Relaxed structures: Fm-3m Li2O(111) on P63mc GaN(0001)B

4 cells of Li2O(111) on 4 of GaN(0001)B, with [1-10] along [11-20]; the film is strained by −1.4% and −1.4% in the plane and +0.8% along its normal. The learned potential PET-MAD placed the film on the substrate, for up to three pairs of terminations. DFT then relaxed up to 6 Å on each side of the interface, with the rest of the substrate held and the rest of the film rigid, and the same atoms of each slab alone.

The interface (36 Ga, 56 Li, 36 N and 28 O atoms), relaxed in r2SCAN+rVV10:
156
Lattice="6.3647 0 0 3.1824 5.512 0 0 0 53.76" pbc="T T F"
Ga 3.228 1.865 6.628
Ga 6.317 1.863 6.63
Ga 4.772 4.534 6.629
N 1.591 0.916 6.905
N 4.772 0.914 6.925
N 3.172 3.68 6.922
N 6.371 3.676 6.923
Ga 4.773 0.88 8.856
Ga 3.151 3.691 8.856
Ga 6.397 3.692 8.855
Ga 1.591 0.917 8.979
N 3.186 1.838 9.524
N 6.36 1.838 9.524
N 4.773 4.587 9.524
N 7.956 4.591 9.548
Ga 3.182 1.837 11.478
Ga 6.365 1.837 11.478
Ga 4.774 4.593 11.478
Ga 7.956 4.593 11.478
N 1.591 0.919 12.117
N 4.774 0.919 12.117
N 3.182 3.675 12.117
N 6.365 3.675 12.117
Ga 1.591 0.919 14.069
Ga 4.774 0.919 14.069
Ga 3.182 3.675 14.069
Ga 6.365 3.675 14.069
N 3.182 1.837 14.709
N 6.365 1.837 14.709
N 4.774 4.593 14.709
N 7.956 4.593 14.709
Ga 3.182 1.837 16.661
Ga 6.365 1.837 16.661
Ga 4.774 4.593 16.661
Ga 7.956 4.593 16.661
N 1.591 0.919 17.3
N 4.774 0.919 17.3
N 3.182 3.675 17.3
N 6.365 3.675 17.3
Ga 1.591 0.919 19.252
Ga 4.774 0.919 19.252
Ga 3.182 3.675 19.252
Ga 6.365 3.675 19.252
N 3.182 1.837 19.891
N 6.365 1.837 19.891
N 4.774 4.593 19.891
N 7.956 4.593 19.891
Ga 3.182 1.837 21.844
Ga 6.365 1.837 21.844
Ga 4.774 4.593 21.844
Ga 7.956 4.593 21.844
N 1.591 0.919 22.483
N 4.774 0.919 22.483
N 3.182 3.675 22.483
N 6.365 3.675 22.483
Ga 1.606 0.928 24.435
Ga 4.761 0.928 24.435
Ga 3.183 3.66 24.435
Ga 6.365 3.676 24.392
N 6.365 1.841 25.018
N 4.776 4.593 25.019
N 7.954 4.593 25.019
N 3.183 1.839 25.197
Ga 6.365 1.937 26.938
Ga 4.858 4.547 26.938
Ga 7.872 4.547 26.938
Ga 3.183 1.84 27.215
N 6.365 3.677 27.629
N 1.5 0.868 27.715
N 4.866 0.868 27.716
N 3.183 3.783 27.716
Ga 6.365 0.003 28.706
Li 6.362 3.677 29.68
Li 1.871 1.086 29.875
Li 4.498 1.083 29.881
Li 3.182 3.357 29.878
O 6.362 0.005 30.512
O 3.181 0.037 30.702
O 1.618 2.745 30.701
O 4.746 2.746 30.702
Li 6.365 1.912 31.25
Li 4.833 4.565 31.249
Li 7.894 4.563 31.248
Li 3.18 1.842 31.472
Li 6.363 0.005 32.655
Li 4.786 2.77 32.651
Li 7.941 2.77 32.652
Li 6.364 5.502 32.652
O 6.364 1.833 33.296
O 4.764 4.604 33.296
O 7.964 4.604 33.297
O 3.181 1.843 33.355
Li 1.592 0.926 33.976
Li 4.77 0.926 33.977
Li 3.182 3.678 33.977
Li 6.363 3.68 33.971
Li 3.181 1.843 35.297
Li 6.364 1.843 35.297
Li 4.772 4.599 35.297
Li 7.955 4.599 35.297
O 1.59 0.925 35.962
O 4.772 0.925 35.962
O 3.181 3.681 35.962
O 6.364 3.681 35.962
Li 3.181 0.006 36.626
Li 6.364 0.006 36.626
Li 4.772 2.762 36.626
Li 7.955 2.762 36.626
Li 1.59 0.925 37.953
Li 4.772 0.925 37.953
Li 3.181 3.681 37.953
Li 6.364 3.681 37.953
O 3.181 0.006 38.618
O 6.364 0.006 38.618
O 4.772 2.762 38.618
O 7.955 2.762 38.618
Li 3.181 1.843 39.282
Li 6.364 1.843 39.282
Li 4.772 4.599 39.282
Li 7.955 4.599 39.282
Li 3.181 0.006 40.61
Li 6.364 0.006 40.61
Li 4.772 2.762 40.61
Li 7.955 2.762 40.61
O 3.181 1.843 41.274
O 6.364 1.843 41.274
O 4.772 4.599 41.274
O 7.955 4.599 41.274
Li 1.59 0.925 41.938
Li 4.772 0.925 41.938
Li 3.181 3.681 41.938
Li 6.364 3.681 41.938
Li 3.182 1.841 43.248
Li 6.365 1.841 43.248
Li 4.774 4.597 43.248
Li 7.956 4.597 43.248
O 1.595 0.924 43.898
O 4.778 0.924 43.898
O 3.186 3.68 43.898
O 6.369 3.68 43.898
Li 3.182 0.004 44.563
Li 6.364 0.004 44.563
Li 4.773 2.759 44.563
Li 7.955 2.759 44.563
Li 1.594 0.924 45.882
Li 4.777 0.924 45.882
Li 3.186 3.68 45.882
Li 6.368 3.68 45.882
O 3.184 0.005 46.546
O 6.367 0.005 46.546
O 4.775 2.761 46.546
O 7.958 2.761 46.546
Li 3.184 1.841 47.184
Li 6.366 1.841 47.184
Li 4.775 4.597 47.184
Li 7.957 4.597 47.184

The strained slab of Fm-3m Li2O(111) alone (56 Li and 28 O atoms), relaxed in r2SCAN+rVV10:
84
Lattice="6.3647 0 0 3.1824 5.512 0 0 0 30.24" pbc="T T F"
Li 1.59 0.926 6.529
Li 4.772 0.925 6.529
Li 3.181 3.681 6.529
Li 6.364 3.681 6.529
O 3.182 0.007 7.165
O 6.364 0.007 7.165
O 4.773 2.763 7.165
O 7.955 2.763 7.165
Li 3.181 1.845 7.835
Li 6.364 1.845 7.835
Li 4.773 4.601 7.834
Li 7.955 4.601 7.834
Li 3.182 0.007 9.157
Li 6.364 0.007 9.158
Li 4.773 2.763 9.157
Li 7.955 2.763 9.157
O 3.182 1.845 9.82
O 6.364 1.845 9.82
O 4.773 4.601 9.821
O 7.955 4.601 9.821
Li 1.591 0.926 10.484
Li 4.772 0.926 10.484
Li 3.181 3.682 10.484
Li 6.364 3.682 10.485
Li 3.182 1.845 11.8
Li 6.364 1.845 11.8
Li 4.773 4.601 11.8
Li 7.955 4.601 11.8
O 1.59 0.926 12.464
O 4.773 0.926 12.464
O 3.182 3.682 12.464
O 6.364 3.682 12.464
Li 3.182 0.007 13.128
Li 6.364 0.007 13.128
Li 4.773 2.764 13.128
Li 7.955 2.764 13.128
Li 1.59 0.926 14.456
Li 4.773 0.926 14.456
Li 3.182 3.682 14.456
Li 6.364 3.682 14.456
O 3.182 0.007 15.12
O 6.364 0.007 15.12
O 4.773 2.764 15.12
O 7.955 2.764 15.12
Li 3.182 1.845 15.784
Li 6.364 1.845 15.784
Li 4.773 4.601 15.784
Li 7.955 4.601 15.784
Li 3.182 0.007 17.112
Li 6.364 0.007 17.112
Li 4.773 2.764 17.112
Li 7.955 2.764 17.112
O 3.182 1.845 17.776
O 6.364 1.845 17.776
O 4.773 4.601 17.776
O 7.955 4.601 17.776
Li 1.59 0.926 18.44
Li 4.773 0.926 18.44
Li 3.182 3.682 18.44
Li 6.364 3.682 18.44
Li 3.183 1.843 19.751
Li 6.365 1.843 19.751
Li 4.774 4.599 19.751
Li 7.956 4.599 19.751
O 1.595 0.925 20.401
O 4.778 0.925 20.401
O 3.187 3.681 20.401
O 6.369 3.681 20.401
Li 3.182 0.005 21.065
Li 6.364 0.005 21.065
Li 4.773 2.761 21.065
Li 7.956 2.761 21.065
Li 1.595 0.926 22.384
Li 4.777 0.926 22.384
Li 3.186 3.682 22.384
Li 6.368 3.682 22.384
O 3.184 0.007 23.049
O 6.367 0.007 23.049
O 4.776 2.763 23.049
O 7.958 2.763 23.049
Li 3.184 1.843 23.687
Li 6.366 1.843 23.687
Li 4.775 4.598 23.687
Li 7.957 4.598 23.687

The interface (36 Ga, 56 Li, 36 N and 28 O atoms), relaxed in r2SCAN+rVV10:
156
Lattice="6.3647 0 0 3.1824 5.512 0 0 0 56" pbc="T T F"
N 3.184 5.51 7.079
Ga 1.424 0.818 8.18
Ga 4.944 0.817 8.181
Ga 3.183 3.868 8.178
N 3.182 1.832 8.607
Ga 6.364 3.672 8.778
N 6.365 1.86 9.059
N 4.795 4.577 9.059
N 7.934 4.577 9.058
Ga 3.182 1.835 10.752
Ga 6.365 1.818 10.986
Ga 4.758 4.6 10.986
Ga 7.971 4.6 10.985
N 1.62 0.933 11.547
N 4.744 0.933 11.547
N 3.182 3.638 11.547
N 6.364 3.672 11.587
Ga 1.591 0.919 13.51
Ga 4.774 0.919 13.51
Ga 3.182 3.675 13.51
Ga 6.365 3.675 13.51
N 3.182 1.837 14.149
N 6.365 1.837 14.149
N 4.774 4.593 14.149
N 7.956 4.593 14.149
Ga 3.182 1.837 16.102
Ga 6.365 1.837 16.102
Ga 4.774 4.593 16.102
Ga 7.956 4.593 16.102
N 1.591 0.919 16.741
N 4.774 0.919 16.741
N 3.182 3.675 16.741
N 6.365 3.675 16.741
Ga 1.591 0.919 18.693
Ga 4.774 0.919 18.693
Ga 3.182 3.675 18.693
Ga 6.365 3.675 18.693
N 3.182 1.837 19.332
N 6.365 1.837 19.332
N 4.774 4.593 19.332
N 7.956 4.593 19.332
Ga 3.182 1.837 21.284
Ga 6.365 1.837 21.284
Ga 4.774 4.593 21.284
Ga 7.956 4.593 21.284
N 1.591 0.919 21.924
N 4.774 0.919 21.924
N 3.182 3.675 21.924
N 6.365 3.675 21.924
Ga 1.591 0.919 23.876
Ga 4.774 0.919 23.876
Ga 3.182 3.675 23.876
Ga 6.365 3.675 23.876
N 3.182 1.837 24.515
N 6.365 1.837 24.515
N 4.774 4.593 24.515
N 7.956 4.593 24.515
Ga 3.164 1.827 26.468
Ga 6.383 1.827 26.467
Ga 4.774 4.614 26.468
Ga 7.956 4.593 26.465
N 1.591 0.918 27.073
N 4.774 0.907 27.098
N 3.172 3.681 27.098
N 6.375 3.68 27.098
Ga 4.774 1.108 29.045
Ga 3.346 3.581 29.045
Ga 6.202 3.582 29.046
Ga 1.592 0.92 29.076
N 3.16 1.825 29.638
N 6.388 1.824 29.638
N 4.773 4.622 29.638
Li 3.166 1.83 31.685
Li 6.38 1.83 31.685
Li 4.772 4.613 31.685
Li 7.955 4.595 31.897
O 1.591 0.921 32.527
O 4.774 0.904 32.495
O 3.168 3.685 32.495
O 6.379 3.685 32.495
Li 0.028 0.019 33.126
Li 3.154 0.019 33.126
Li 1.591 2.725 33.127
Li 4.773 2.758 33.082
Li 1.591 0.92 34.475
Li 4.774 0.919 34.453
Li 3.181 3.678 34.452
Li 6.366 3.678 34.452
O 3.183 0.002 35.141
O 6.364 0.002 35.141
O 4.773 2.758 35.127
O 7.956 2.759 35.141
Li 3.185 1.842 35.788
Li 6.362 1.842 35.788
Li 4.773 4.592 35.789
Li 7.956 4.595 35.791
Li 3.182 0.003 37.118
Li 6.365 0.003 37.118
Li 4.773 2.759 37.118
Li 7.956 2.759 37.118
O 3.182 1.84 37.782
O 6.365 1.84 37.782
O 4.773 4.596 37.782
O 7.956 4.596 37.782
Li 1.591 0.921 38.446
Li 4.773 0.921 38.446
Li 3.182 3.677 38.446
Li 6.365 3.677 38.446
Li 3.182 1.84 39.774
Li 6.365 1.84 39.774
Li 4.773 4.596 39.774
Li 7.956 4.596 39.774
O 1.591 0.921 40.438
O 4.773 0.921 40.438
O 3.182 3.677 40.438
O 6.365 3.677 40.438
Li 3.182 0.003 41.102
Li 6.365 0.003 41.102
Li 4.773 2.759 41.102
Li 7.956 2.759 41.102
Li 1.591 0.921 42.43
Li 4.773 0.921 42.43
Li 3.182 3.677 42.43
Li 6.365 3.677 42.43
O 3.182 0.003 43.094
O 6.365 0.003 43.094
O 4.773 2.759 43.094
O 7.956 2.759 43.094
Li 3.182 1.84 43.758
Li 6.365 1.84 43.758
Li 4.773 4.596 43.758
Li 7.956 4.596 43.758
Li 0.001 0.001 45.069
Li 3.183 0.001 45.069
Li 1.592 2.757 45.069
Li 4.774 2.757 45.069
O 3.187 1.839 45.719
O 6.37 1.839 45.719
O 4.778 4.595 45.719
O 7.961 4.595 45.719
Li 1.592 0.919 46.383
Li 4.774 0.919 46.383
Li 3.183 3.675 46.383
Li 6.365 3.675 46.383
Li 3.187 1.84 47.702
Li 6.369 1.84 47.702
Li 4.778 4.596 47.702
Li 7.96 4.596 47.702
O 1.594 0.92 48.367
O 4.776 0.92 48.367
O 3.185 3.676 48.367
O 6.368 3.676 48.367
Li 0.002 0 49.005
Li 3.184 0 49.005
Li 1.593 2.756 49.005
Li 4.776 2.756 49.005
